Relaxed structures: P21/m PbTi3O7(001) on Fdd2 PtF4(110)

3 cells of PbTi3O7(001) on 2 of PtF4(110), with [100] along [1-10]; the film is strained by +1.1% and −3.1% in the plane and +1.4% along its normal. The learned potential PET-MAD placed the film on the substrate, for up to three pairs of terminations. DFT then relaxed up to 6 Å on each side of the interface, with the rest of the substrate held and the rest of the film rigid, and the same atoms of each slab alone.

The interface (96 F, 84 O, 12 Pb, 24 Pt and 36 Ti atoms), relaxed in r2SCAN+rVV10:
252
Lattice="0 6.659 0 -11.0672 0 0 0 0 56" pbc="T T F"
F -6.943 5.756 7.231
F -1.41 5.756 7.231
F -7.829 2.821 7.297
F -2.295 2.821 7.297
F -8.377 0.705 8.845
F -2.844 0.705 8.845
F -5.642 0.717 8.91
F -0.108 0.717 8.91
Pt -8.298 2.653 9.067
Pt -2.765 2.653 9.067
Pt -6.902 5.995 9.086
Pt -1.369 5.995 9.086
F -8.369 4.604 9.269
F -5.625 4.63 9.278
F -2.835 4.604 9.269
F -0.091 4.63 9.278
F -7.223 2.447 10.609
F -1.69 2.447 10.609
F -9.685 2.502 10.614
F -4.152 2.502 10.614
F -6.971 6.281 11.098
F -1.438 6.281 11.098
F -9.796 6.308 11.172
F -4.262 6.308 11.172
F -8.416 4.175 12.319
F -5.623 4.179 12.256
F -2.882 4.175 12.319
F -0.09 4.179 12.256
Pt -9.681 2.809 12.538
Pt -4.147 2.809 12.538
Pt -5.553 6.125 12.52
Pt -0.019 6.125 12.52
F -5.627 1.418 12.747
F -0.093 1.418 12.747
F -8.407 1.461 12.826
F -2.873 1.461 12.826
F -9.822 5.939 13.91
F -7.036 5.945 13.919
F -4.288 5.939 13.91
F -1.502 5.945 13.919
F -9.803 3.153 14.474
F -7.055 3.159 14.483
F -4.269 3.153 14.474
F -1.521 3.159 14.483
F -8.419 0.995 15.602
F -5.671 0.986 15.596
F -2.886 0.995 15.602
F -0.138 0.986 15.596
Pt -8.33 2.948 15.86
Pt -2.796 2.948 15.86
Pt -6.946 6.277 15.86
Pt -1.413 6.277 15.86
F -8.419 4.901 16.118
F -5.671 4.91 16.124
F -2.886 4.901 16.118
F -0.138 4.91 16.124
F -9.803 2.743 17.246
F -7.055 2.737 17.237
F -4.269 2.743 17.246
F -1.521 2.737 17.237
F -9.822 6.616 17.81
F -7.036 6.61 17.801
F -4.288 6.616 17.81
F -1.502 6.61 17.801
F -8.438 4.443 18.924
F -2.905 4.443 18.924
F -5.652 4.452 18.929
F -0.119 4.452 18.929
Pt -9.713 3.075 19.187
Pt -4.18 3.075 19.187
Pt -5.563 6.405 19.187
Pt -0.029 6.405 19.187
F -5.652 1.698 19.445
F -0.119 1.698 19.445
F -8.438 1.707 19.451
F -2.905 1.707 19.451
F -9.822 6.193 20.564
F -7.036 6.199 20.573
F -4.288 6.193 20.564
F -1.502 6.199 20.573
F -9.803 3.408 21.129
F -7.055 3.413 21.137
F -4.269 3.408 21.129
F -1.521 3.413 21.137
F -8.443 1.223 22.202
F -5.735 1.197 22.23
F -0.202 1.222 22.183
F -2.879 1.192 22.257
Pt -2.793 3.141 22.493
Pt -8.339 3.162 22.469
Pt -7.001 6.5 22.504
Pt -1.404 6.486 22.546
F -8.456 5.11 22.685
F -5.748 5.125 22.762
F -2.861 5.084 22.793
F -0.144 5.111 22.75
F -4.29 2.812 23.804
F -9.809 2.919 23.829
F -7.074 2.909 23.836
F -1.543 2.897 23.882
F -10.017 0.397 24.229
F -4.586 0.213 24.43
F -7.217 0.132 24.455
F -1.479 0.08 24.56
F -8.476 4.822 25.231
F -5.841 4.54 25.416
F -3.066 4.601 25.456
F -0.068 4.751 25.456
Pt -4.334 3.247 25.717
Pt -9.648 3.454 25.701
Pt -10.891 0 25.88
Pt -5.782 6.458 25.854
F -8.224 2.288 26.138
F -5.745 1.777 26.172
F -2.96 2.022 26.214
F -10.935 1.959 26.287
F -9.256 0.014 26.821
F -4.345 6.316 27.06
F -9.576 4.077 27.535
O -6.862 5.989 27.521
F -4.422 3.763 27.563
O -0.388 6.255 27.799
Pb -1.654 2.012 28.68
Pb -8.901 2.018 28.827
O -3.186 0.442 28.918
Pb -5.09 1.732 28.894
Ti -7.102 5.313 29.169
Ti -10.765 5.285 29.273
O -7.212 3.525 29.491
O -8.921 5.871 29.537
Ti -3.395 5.382 29.554
O -5.272 5.646 29.723
O -3.452 3.388 29.78
O -10.561 3.505 29.757
O -1.527 5.291 29.871
O -1.518 1.391 31.002
O -8.834 1.485 31.144
O -10.731 6.147 31.111
O -5.267 1.425 31.209
O -7.112 5.983 31.211
O -3.4 5.992 31.353
Ti -5.309 6.296 31.648
Ti -1.493 6.305 31.604
Ti -8.908 6.359 31.583
Pb -7.082 2.88 31.947
Pb -10.766 2.74 31.99
Pb -3.343 2.705 31.977
O -5.213 4.436 32.388
O -1.448 4.437 32.401
O -8.989 4.478 32.373
O -1.521 0.041 33.539
O -8.908 0.045 33.55
O -5.26 0.014 33.576
Ti -8.911 4.704 34.178
Ti -5.222 4.704 34.178
Ti -1.532 4.704 34.178
O -8.91 2.767 34.448
O -5.221 2.767 34.448
O -1.532 2.767 34.448
O -10.755 4.777 34.638
O -7.066 4.777 34.638
O -3.377 4.777 34.638
Ti -8.91 1.129 35.124
Ti -5.221 1.129 35.124
Ti -1.532 1.129 35.124
O -10.755 0.848 35.643
O -7.066 0.848 35.643
O -3.377 0.848 35.643
O -8.91 5.685 36.084
O -5.221 5.685 36.084
O -1.532 5.685 36.084
Ti -10.754 5.403 36.603
Ti -7.065 5.403 36.603
Ti -3.376 5.403 36.603
O -8.91 1.755 37.089
O -5.221 1.755 37.089
O -1.532 1.755 37.089
O -10.755 3.766 37.279
O -7.066 3.766 37.279
O -3.377 3.766 37.279
Ti -10.755 1.828 37.549
Ti -7.066 1.828 37.549
Ti -3.377 1.828 37.549
O -10.754 6.484 38.181
O -7.065 6.484 38.181
O -3.376 6.484 38.181
O -10.755 2.09 39.347
O -7.066 2.09 39.347
O -3.376 2.09 39.347
Pb -8.91 3.831 39.632
Pb -5.221 3.831 39.632
Pb -1.532 3.831 39.632
Ti -10.755 0.193 40.124
Ti -7.066 0.193 40.124
Ti -3.377 0.193 40.124
O -8.91 0.443 40.461
O -5.221 0.443 40.461
O -1.532 0.443 40.461
O -10.755 5.071 40.657
O -7.065 5.071 40.657
O -3.376 5.071 40.657
O -8.91 3.003 41.834
O -5.221 3.003 41.834
O -1.532 3.003 41.834
O -10.755 0.972 42.032
O -7.066 0.972 42.032
O -3.377 0.972 42.032
Ti -8.91 1.222 42.368
Ti -5.221 1.222 42.368
Ti -1.532 1.222 42.368
Pb -10.755 4.244 42.86
Pb -7.066 4.244 42.86
Pb -3.376 4.244 42.86
O -8.91 5.984 43.146
O -5.221 5.984 43.146
O -1.532 5.984 43.146
O -8.913 1.543 44.3
O -5.223 1.543 44.3
O -1.534 1.543 44.3
O -8.91 4.283 45.048
O -5.221 4.283 45.048
O -1.531 4.283 45.048
Ti -8.91 6.233 44.968
Ti -5.221 6.233 44.968
Ti -1.532 6.233 44.968
O -10.755 6.247 45.502
O -7.066 6.247 45.502
O -3.377 6.247 45.502
Ti -8.91 2.697 45.782
Ti -5.221 2.697 45.782
Ti -1.532 2.697 45.782
O -10.754 2.512 46.263
O -7.065 2.512 46.263
O -3.376 2.512 46.263
O -8.911 0.53 46.897
O -5.221 0.53 46.897
O -1.532 0.53 46.897
Ti -10.753 0.213 47.524
Ti -7.064 0.213 47.524
Ti -3.375 0.213 47.524
O -8.911 3.44 47.648
O -5.221 3.44 47.648
O -1.532 3.44 47.648
Ti -10.755 3.325 48.028
Ti -7.066 3.325 48.028
Ti -3.377 3.325 48.028
O -10.754 5.299 48.319
O -7.064 5.299 48.319
O -3.375 5.299 48.319
O -10.755 1.687 48.767
O -7.066 1.687 48.767
O -3.377 1.687 48.767

The slab of Fdd2 PtF4(110) alone (96 F and 24 Pt atoms), relaxed in r2SCAN+rVV10:
120
Lattice="0 6.659 0 -11.0672 0 0 0 0 33.6" pbc="T T F"
F -6.943 5.756 6.507
F -1.41 5.756 6.507
F -7.829 2.821 6.573
F -2.295 2.821 6.573
F -8.377 0.705 8.121
F -2.844 0.705 8.121
F -5.642 0.717 8.186
F -0.108 0.717 8.186
Pt -8.298 2.653 8.343
Pt -2.765 2.653 8.343
Pt -6.902 5.995 8.362
Pt -1.369 5.995 8.362
F -8.369 4.604 8.545
F -2.835 4.604 8.545
F -5.625 4.63 8.554
F -0.091 4.63 8.554
F -7.223 2.447 9.885
F -1.69 2.447 9.885
F -9.685 2.502 9.89
F -4.152 2.502 9.89
F -9.796 6.308 10.448
F -6.971 6.281 10.374
F -4.262 6.308 10.448
F -1.438 6.281 10.374
F -5.623 4.179 11.532
F -0.09 4.179 11.532
F -8.416 4.175 11.594
F -2.882 4.175 11.594
Pt -9.681 2.809 11.814
Pt -4.147 2.809 11.814
Pt -5.553 6.125 11.796
Pt -0.019 6.125 11.796
F -5.627 1.418 12.023
F -0.093 1.418 12.023
F -8.407 1.461 12.102
F -2.873 1.461 12.102
F -9.822 5.939 13.186
F -7.036 5.945 13.194
F -4.288 5.939 13.186
F -1.502 5.945 13.194
F -9.803 3.153 13.75
F -7.055 3.159 13.759
F -4.269 3.153 13.75
F -1.521 3.159 13.759
F -8.419 0.995 14.878
F -5.671 0.986 14.872
F -2.886 0.995 14.878
F -0.138 0.986 14.872
Pt -8.33 2.948 15.136
Pt -2.796 2.948 15.136
Pt -6.946 6.277 15.136
Pt -1.413 6.277 15.136
F -8.419 4.901 15.394
F -5.671 4.91 15.399
F -2.886 4.901 15.394
F -0.138 4.91 15.399
F -9.803 2.743 16.521
F -7.055 2.737 16.513
F -4.269 2.743 16.521
F -1.521 2.737 16.513
F -9.822 6.616 17.086
F -7.036 6.61 17.077
F -4.288 6.616 17.086
F -1.502 6.61 17.077
F -8.438 4.443 18.199
F -2.905 4.443 18.199
F -5.652 4.452 18.205
F -0.119 4.452 18.205
Pt -9.713 3.075 18.463
Pt -4.18 3.075 18.463
Pt -5.563 6.405 18.463
Pt -0.029 6.405 18.463
F -8.438 1.707 18.727
F -5.652 1.698 18.721
F -2.905 1.707 18.727
F -0.119 1.698 18.721
F -9.822 6.193 19.84
F -7.036 6.199 19.849
F -4.288 6.193 19.84
F -1.502 6.199 19.849
F -9.803 3.408 20.404
F -7.055 3.413 20.413
F -4.269 3.408 20.404
F -1.521 3.413 20.413
F -5.675 1.226 21.503
F -0.148 1.227 21.503
F -8.411 1.252 21.543
F -2.882 1.252 21.544
Pt -8.331 3.203 21.787
Pt -2.798 3.204 21.787
Pt -6.94 6.526 21.776
Pt -1.411 6.526 21.777
F -5.671 5.168 22.028
F -0.143 5.168 22.029
F -8.406 5.15 22.058
F -2.877 5.15 22.059
F -9.774 3.016 23.17
F -7.065 3.006 23.16
F -4.242 3.015 23.169
F -1.531 3.007 23.16
F -7.01 0.184 23.717
F -1.48 0.181 23.719
F -9.977 0.25 23.691
F -4.446 0.251 23.69
F -5.678 4.713 24.937
F -0.143 4.713 24.937
F -8.492 4.725 24.986
F -2.959 4.726 24.985
Pt -5.575 0.006 25.143
Pt -0.039 0.005 25.143
Pt -9.744 3.33 25.172
Pt -4.21 3.331 25.171
F -8.489 1.949 25.399
F -2.956 1.949 25.398
F -5.68 1.952 25.405
F -0.145 1.951 25.405
F -10.17 6.503 26.727
F -4.638 6.505 26.731
F -9.829 3.596 27.027
F -4.298 3.596 27.027

The strained slab of P21/m PbTi3O7(001) alone (84 O, 12 Pb and 36 Ti atoms), relaxed in r2SCAN+rVV10:
132
Lattice="0 6.659 0 -11.0672 0 0 0 0 33.6" pbc="T T F"
O -10.737 6.644 6.573
O -7.049 6.644 6.573
O -3.359 6.644 6.573
Pb -8.893 1.505 6.827
Pb -5.204 1.504 6.827
Pb -1.515 1.505 6.827
O -10.737 3.426 7.742
O -7.047 3.425 7.742
O -3.36 3.425 7.742
Ti -10.737 5.261 7.783
Ti -7.048 5.261 7.783
Ti -3.359 5.261 7.783
O -8.893 5.466 8.121
O -5.204 5.466 8.121
O -1.515 5.466 8.121
O -8.892 1.348 9.154
O -5.204 1.348 9.154
O -1.514 1.348 9.154
O -10.737 6.02 9.619
O -7.048 6.02 9.619
O -3.359 6.02 9.619
Ti -8.893 6.291 9.941
Ti -5.204 6.291 9.941
Ti -1.514 6.291 9.941
Pb -10.737 2.726 10.005
Pb -7.048 2.726 10.005
Pb -3.359 2.726 10.005
O -8.892 4.393 10.66
O -5.203 4.393 10.66
O -1.514 4.393 10.66
O -8.891 6.657 11.821
O -5.202 6.657 11.821
O -1.513 6.657 11.821
Ti -8.891 4.642 12.455
Ti -5.202 4.642 12.455
Ti -1.513 4.642 12.455
O -8.891 2.705 12.726
O -5.202 2.705 12.726
O -1.512 2.705 12.726
O -10.735 4.715 12.915
O -7.046 4.715 12.915
O -3.357 4.715 12.915
Ti -8.891 1.067 13.402
Ti -5.202 1.067 13.402
Ti -1.512 1.067 13.402
O -10.735 0.786 13.921
O -7.046 0.786 13.921
O -3.357 0.786 13.921
O -8.89 5.623 14.361
O -5.201 5.623 14.361
O -1.512 5.623 14.361
Ti -10.735 5.341 14.88
Ti -7.046 5.341 14.88
Ti -3.357 5.341 14.88
O -8.891 1.693 15.366
O -5.202 1.693 15.366
O -1.513 1.693 15.366
O -10.735 3.704 15.556
O -7.046 3.704 15.556
O -3.357 3.704 15.556
Ti -10.736 1.766 15.827
Ti -7.046 1.766 15.827
Ti -3.357 1.766 15.827
O -10.735 6.422 16.458
O -7.046 6.422 16.458
O -3.357 6.422 16.458
O -10.735 2.028 17.624
O -7.046 2.028 17.624
O -3.357 2.028 17.624
Pb -8.89 3.769 17.91
Pb -5.201 3.769 17.91
Pb -1.512 3.769 17.91
Ti -10.736 0.131 18.401
Ti -7.047 0.131 18.401
Ti -3.358 0.131 18.401
O -8.891 0.381 18.738
O -5.202 0.381 18.738
O -1.513 0.381 18.738
O -10.735 5.009 18.935
O -7.046 5.009 18.935
O -3.357 5.009 18.935
O -8.89 2.941 20.112
O -5.201 2.941 20.112
O -1.512 2.941 20.112
O -10.735 0.909 20.309
O -7.046 0.909 20.309
O -3.357 0.909 20.309
Ti -8.891 1.16 20.646
Ti -5.202 1.16 20.646
Ti -1.512 1.16 20.646
Pb -10.735 4.182 21.137
Pb -7.046 4.182 21.137
Pb -3.357 4.182 21.137
O -8.89 5.922 21.423
O -5.201 5.922 21.423
O -1.512 5.922 21.423
O -8.893 1.481 22.577
O -5.204 1.481 22.577
O -1.515 1.481 22.577
Ti -8.891 6.171 23.245
Ti -5.202 6.171 23.245
Ti -1.513 6.171 23.245
O -8.89 4.221 23.325
O -5.201 4.221 23.325
O -1.512 4.221 23.325
O -10.736 6.185 23.779
O -7.047 6.185 23.779
O -3.358 6.185 23.779
Ti -8.89 2.635 24.06
Ti -5.201 2.635 24.06
Ti -1.512 2.635 24.06
O -10.735 2.45 24.54
O -7.046 2.45 24.54
O -3.357 2.45 24.54
O -8.891 0.468 25.175
O -5.202 0.468 25.175
O -1.513 0.468 25.175
Ti -10.734 0.151 25.802
Ti -7.045 0.151 25.802
Ti -3.355 0.151 25.802
O -8.891 3.378 25.926
O -5.202 3.378 25.926
O -1.513 3.378 25.926
Ti -10.736 3.263 26.306
Ti -7.047 3.263 26.306
Ti -3.357 3.263 26.306
O -10.734 5.237 26.596
O -7.045 5.237 26.596
O -3.356 5.237 26.596
O -10.735 1.625 27.044
O -7.046 1.625 27.044
O -3.357 1.625 27.044

The interface (96 F, 84 O, 12 Pb, 24 Pt and 36 Ti atoms), relaxed in r2SCAN+rVV10:
252
Lattice="0 6.659 0 -11.0672 0 0 0 0 56" pbc="T T F"
F -6.943 5.756 6.837
F -1.41 5.756 6.837
F -7.829 2.821 6.904
F -2.295 2.821 6.904
F -8.377 0.705 8.451
F -5.642 0.717 8.517
F -2.844 0.705 8.451
F -0.108 0.717 8.517
Pt -8.298 2.653 8.674
Pt -2.765 2.653 8.674
Pt -6.902 5.995 8.693
Pt -1.369 5.995 8.693
F -8.369 4.604 8.875
F -5.625 4.63 8.885
F -2.835 4.604 8.875
F -0.091 4.63 8.885
F -7.223 2.447 10.216
F -1.69 2.447 10.216
F -9.685 2.502 10.22
F -4.152 2.502 10.22
F -6.971 6.281 10.705
F -1.438 6.281 10.705
F -9.796 6.308 10.779
F -4.262 6.308 10.779
F -8.416 4.175 11.925
F -5.623 4.179 11.863
F -2.882 4.175 11.925
F -0.09 4.179 11.863
Pt -9.681 2.809 12.144
Pt -4.147 2.809 12.144
Pt -5.553 6.125 12.127
Pt -0.019 6.125 12.127
F -5.627 1.418 12.353
F -0.093 1.418 12.353
F -8.407 1.461 12.433
F -2.873 1.461 12.433
F -9.822 5.939 13.516
F -7.036 5.945 13.525
F -4.288 5.939 13.516
F -1.502 5.945 13.525
F -9.803 3.153 14.081
F -7.055 3.159 14.09
F -4.269 3.153 14.081
F -1.521 3.159 14.09
F -8.419 0.995 15.209
F -5.671 0.986 15.203
F -2.886 0.995 15.209
F -0.138 0.986 15.203
Pt -8.33 2.948 15.467
Pt -2.796 2.948 15.467
Pt -6.946 6.277 15.467
Pt -1.413 6.277 15.467
F -8.419 4.901 15.725
F -5.671 4.91 15.73
F -2.886 4.901 15.725
F -0.138 4.91 15.73
F -7.055 2.737 16.844
F -1.521 2.737 16.844
F -9.803 2.743 16.852
F -4.269 2.743 16.852
F -9.822 6.616 17.417
F -7.036 6.61 17.408
F -4.288 6.616 17.417
F -1.502 6.61 17.408
F -8.438 4.443 18.53
F -2.905 4.443 18.53
F -5.652 4.452 18.536
F -0.119 4.452 18.536
Pt -9.713 3.075 18.794
Pt -4.18 3.075 18.794
Pt -5.563 6.405 18.794
Pt -0.029 6.405 18.794
F -8.438 1.707 19.057
F -5.652 1.698 19.052
F -2.905 1.707 19.057
F -0.119 1.698 19.052
F -9.822 6.193 20.171
F -7.036 6.199 20.179
F -4.288 6.193 20.171
F -1.502 6.199 20.179
F -9.803 3.408 20.735
F -7.055 3.413 20.744
F -4.269 3.408 20.735
F -1.521 3.413 20.744
F -5.688 1.246 21.815
F -0.161 1.237 21.837
F -8.403 1.26 21.872
F -2.887 1.257 21.851
Pt -8.318 3.208 22.119
Pt -2.796 3.203 22.11
Pt -6.934 6.536 22.118
Pt -1.423 6.534 22.104
F -2.88 5.147 22.383
F -8.398 5.152 22.404
F -5.673 5.17 22.358
F -0.155 5.176 22.376
F -9.763 2.99 23.525
F -7.05 3.011 23.492
F -4.244 2.991 23.521
F -1.519 3.001 23.476
F -6.983 0.192 24.032
F -1.496 0.217 24.042
F -9.909 0.276 23.982
F -4.444 0.316 23.982
F -5.597 4.696 25.244
F -0.155 4.698 25.173
F -2.896 4.755 25.209
F -8.487 4.688 25.292
Pt -0.019 6.644 25.415
Pt -9.766 3.321 25.472
Pt -4.122 3.338 25.46
Pt -5.456 6.651 25.545
F -0.144 1.929 25.704
F -2.825 1.994 25.723
F -8.48 1.992 25.799
F -5.532 1.952 25.861
F -9.934 6.401 26.859
F -4.075 3.768 27.341
F -9.941 3.679 27.366
F -5.394 6.331 27.372
O -10.924 1.511 28.672
O -3.47 1.498 28.67
O -7.205 1.585 28.68
Ti -10.847 3.228 29.242
Ti -3.491 3.217 29.237
O -7.208 5.23 29.16
O -10.947 5.246 29.276
O -3.431 5.241 29.34
Ti -7.184 3.24 29.382
O -1.643 3.288 29.668
O -9.034 3.349 29.793
O -5.334 3.332 29.754
Ti -7.189 0.149 29.922
Ti -10.882 0.173 29.98
Ti -3.494 0.18 29.993
O -9.017 0.499 30.586
O -5.362 0.503 30.593
O -1.647 0.535 30.641
O -10.876 2.467 31.12
O -3.488 2.456 31.121
O -7.182 2.515 31.18
Ti -9.053 2.674 31.637
Ti -5.311 2.671 31.624
Ti -1.649 2.653 31.591
O -10.863 6.235 32.006
O -7.189 6.175 31.951
O -3.505 6.258 32.027
O -1.656 4.266 32.332
O -9.06 4.247 32.42
O -5.302 4.254 32.394
Ti -9.026 6.216 32.459
Ti -5.346 6.219 32.458
Ti -1.651 6.21 32.458
O -9.019 1.511 33.154
O -5.356 1.521 33.153
O -1.642 1.548 33.158
O -9.028 5.948 34.295
O -5.339 5.948 34.295
O -1.65 5.948 34.295
Pb -10.873 4.207 34.581
Pb -7.184 4.207 34.581
Pb -3.495 4.207 34.581
Ti -9.029 1.186 35.072
Ti -5.34 1.186 35.072
Ti -1.651 1.186 35.072
O -10.873 0.936 35.409
O -7.184 0.936 35.409
O -3.495 0.936 35.409
O -9.028 2.967 35.606
O -5.339 2.967 35.606
O -1.65 2.967 35.606
O -10.873 5.035 36.783
O -7.184 5.035 36.783
O -3.495 5.035 36.783
O -9.028 0.407 36.98
O -5.339 0.407 36.98
O -1.65 0.407 36.98
Ti -10.873 0.157 37.317
Ti -7.184 0.157 37.317
Ti -3.495 0.157 37.317
Pb -9.028 3.794 37.808
Pb -5.339 3.794 37.808
Pb -1.65 3.794 37.808
O -10.872 2.054 38.094
O -7.183 2.054 38.094
O -3.494 2.054 38.094
O -10.873 6.448 39.26
O -7.184 6.448 39.26
O -3.495 6.448 39.26
Ti -10.873 1.791 39.892
Ti -7.184 1.791 39.892
Ti -3.495 1.791 39.892
O -10.873 3.729 40.162
O -7.184 3.729 40.162
O -3.495 3.729 40.162
O -9.028 1.719 40.352
O -5.339 1.719 40.352
O -1.65 1.719 40.352
Ti -10.873 5.367 40.838
Ti -7.184 5.367 40.838
Ti -3.495 5.367 40.838
O -9.028 5.648 41.357
O -5.339 5.648 41.357
O -1.65 5.648 41.357
O -10.873 0.811 41.797
O -7.184 0.811 41.797
O -3.495 0.811 41.797
Ti -9.028 1.092 42.316
Ti -5.339 1.092 42.316
Ti -1.65 1.092 42.316
O -10.873 4.74 42.803
O -7.184 4.74 42.803
O -3.495 4.74 42.803
O -9.028 2.73 42.993
O -5.339 2.73 42.993
O -1.65 2.73 42.993
Ti -9.029 4.668 43.263
Ti -5.34 4.668 43.263
Ti -1.651 4.668 43.263
O -9.031 0.026 43.893
O -5.341 0.026 43.893
O -1.652 0.026 43.893
O -9.032 4.421 45.05
O -5.343 4.421 45.05
O -1.653 4.421 45.05
Pb -10.876 2.751 45.722
Pb -7.186 2.751 45.722
Pb -3.497 2.751 45.722
Ti -9.032 6.323 45.774
Ti -5.343 6.323 45.774
Ti -1.654 6.323 45.774
O -10.876 6.046 46.091
O -7.187 6.046 46.091
O -3.498 6.046 46.091
O -9.031 1.381 46.559
O -5.342 1.381 46.559
O -1.653 1.381 46.559
O -9.032 5.494 47.589
O -5.343 5.494 47.589
O -1.654 5.494 47.589
Ti -10.877 5.284 47.94
Ti -7.188 5.284 47.94
Ti -3.499 5.284 47.94
O -10.874 3.456 47.987
O -7.185 3.456 47.987
O -3.496 3.456 47.987
Pb -9.035 1.511 48.89
Pb -5.346 1.511 48.89
Pb -1.657 1.511 48.89
O -10.878 6.644 49.161
O -7.189 6.644 49.161
O -3.5 6.644 49.161

The strained slab of P21/m PbTi3O7(001) alone (84 O, 12 Pb and 36 Ti atoms), relaxed in r2SCAN+rVV10:
132
Lattice="0 6.659 0 -11.0672 0 0 0 0 33.6" pbc="T T F"
O -10.882 1.62 6.543
O -7.193 1.62 6.543
O -3.504 1.62 6.543
O -10.882 5.263 7.016
O -7.193 5.263 7.016
O -3.504 5.263 7.016
Ti -10.882 3.261 7.266
Ti -7.193 3.261 7.266
Ti -3.504 3.261 7.266
O -9.037 3.379 7.646
O -5.348 3.379 7.646
O -1.659 3.379 7.646
Ti -10.882 0.17 7.804
Ti -7.193 0.17 7.804
Ti -3.504 0.17 7.804
O -9.038 0.506 8.433
O -5.349 0.506 8.433
O -1.66 0.506 8.433
O -10.882 2.48 9.041
O -7.193 2.48 9.041
O -3.504 2.48 9.041
Ti -9.037 2.667 9.532
Ti -5.348 2.667 9.532
Ti -1.659 2.667 9.532
O -10.882 6.22 9.82
O -7.193 6.22 9.82
O -3.504 6.22 9.82
O -9.037 4.258 10.252
O -5.348 4.258 10.252
O -1.659 4.258 10.252
Ti -9.037 6.215 10.355
Ti -5.348 6.215 10.355
Ti -1.659 6.215 10.355
O -9.037 1.513 11.015
O -5.348 1.513 11.015
O -1.659 1.513 11.015
O -9.037 5.945 12.178
O -5.348 5.945 12.178
O -1.659 5.945 12.178
Pb -10.881 4.204 12.464
Pb -7.192 4.204 12.464
Pb -3.503 4.204 12.464
Ti -9.037 1.183 12.955
Ti -5.348 1.183 12.955
Ti -1.659 1.183 12.955
O -10.882 0.933 13.292
O -7.193 0.933 13.292
O -3.503 0.933 13.292
O -9.037 2.964 13.488
O -5.348 2.964 13.488
O -1.659 2.964 13.488
O -10.881 5.032 14.666
O -7.192 5.032 14.666
O -3.503 5.032 14.666
O -9.037 0.404 14.863
O -5.348 0.404 14.863
O -1.659 0.404 14.863
Ti -10.881 0.154 15.2
Ti -7.192 0.154 15.2
Ti -3.503 0.154 15.2
Pb -9.037 3.791 15.691
Pb -5.348 3.791 15.691
Pb -1.659 3.791 15.691
O -10.881 2.051 15.977
O -7.192 2.051 15.977
O -3.503 2.051 15.977
O -10.881 6.445 17.143
O -7.192 6.445 17.143
O -3.503 6.445 17.143
Ti -10.882 1.789 17.774
Ti -7.193 1.789 17.774
Ti -3.504 1.789 17.774
O -10.881 3.726 18.045
O -7.192 3.726 18.045
O -3.503 3.726 18.045
O -9.037 1.716 18.234
O -5.348 1.716 18.234
O -1.659 1.716 18.234
Ti -10.881 5.364 18.721
Ti -7.192 5.364 18.721
Ti -3.503 5.364 18.721
O -9.037 5.645 19.24
O -5.348 5.645 19.24
O -1.659 5.645 19.24
O -10.881 0.808 19.68
O -7.192 0.808 19.68
O -3.503 0.808 19.68
Ti -9.037 1.089 20.199
Ti -5.347 1.089 20.199
Ti -1.658 1.089 20.199
O -10.882 4.737 20.686
O -7.193 4.737 20.686
O -3.503 4.737 20.686
O -9.037 2.727 20.876
O -5.348 2.727 20.876
O -1.659 2.727 20.876
Ti -9.037 4.665 21.146
Ti -5.348 4.665 21.146
Ti -1.659 4.665 21.146
O -9.039 0.023 21.776
O -5.35 0.023 21.776
O -1.661 0.023 21.776
O -9.04 4.418 22.933
O -5.351 4.418 22.933
O -1.662 4.418 22.933
Pb -10.884 2.748 23.605
Pb -7.195 2.748 23.605
Pb -3.506 2.748 23.605
Ti -9.041 6.32 23.657
Ti -5.352 6.32 23.657
Ti -1.663 6.32 23.657
O -10.885 6.043 23.974
O -7.196 6.043 23.974
O -3.507 6.043 23.974
O -9.04 1.378 24.442
O -5.351 1.378 24.442
O -1.662 1.378 24.442
O -9.041 5.491 25.472
O -5.352 5.491 25.472
O -1.663 5.491 25.472
Ti -10.886 5.282 25.823
Ti -7.196 5.282 25.823
Ti -3.507 5.282 25.823
O -10.883 3.453 25.87
O -7.194 3.453 25.87
O -3.504 3.453 25.87
Pb -9.043 1.508 26.773
Pb -5.354 1.508 26.773
Pb -1.665 1.508 26.773
O -10.886 6.641 27.044
O -7.197 6.641 27.044
O -3.508 6.641 27.044
